Relaxed point defects in V3OsBe8 (P3m1)

Each is one defect in a periodic cell, named by the atoms that it adds and removes. Nearby atoms may have rearranged, and its site needn't be the most stable one. Unless it was free, the lattice is the bulk crystal's, which may come from another functional.

One interstitial H atom (Be24HOs3V9), relaxed in r2SCAN with the lattice free:
37
Lattice="-0.0043 -0.0032 7.0665 0.0055 7.49 -0.0034 -6.4843 3.7402 0.0022" pbc="T T T"
Be -0.012 3.71 1.24
Be -1.059 1.869 1.313
Be -4.317 3.709 1.313
Be -5.414 5.601 1.303
Be -3.213 5.62 1.312
Be -1.098 5.624 1.303
Be -2.147 7.455 1.308
Be -5.367 9.376 1.3
Be -3.253 9.364 1.311
V -6.481 3.739 2.609
V -2.171 3.732 2.608
H -5.972 7.479 2.638
V -4.282 7.477 2.601
Be -4.318 4.981 3.073
Be -0.014 5.053 3.089
Be -2.152 8.726 3.072
V -4.314 2.49 3.544
V -2.16 6.231 3.542
V -0.015 2.448 3.569
Be -2.163 2.509 4.845
Be -5.421 4.335 4.844
Be -3.215 4.346 4.84
Be -1.102 4.345 4.843
Be -4.318 6.254 4.841
Be -3.26 8.089 4.838
Be -1.057 8.077 4.844
Be -5.372 8.094 4.859
Be -6.474 9.995 4.852
Os -6.483 6.217 6.16
Os -2.159 6.229 6.159
Os -4.313 9.975 6.158
Be -4.318 4.979 6.615
Be -6.48 8.733 6.613
Be -2.155 8.725 6.616
V -2.165 3.731 7.057
V -4.309 7.477 7.051
V -6.476 11.222 7.055
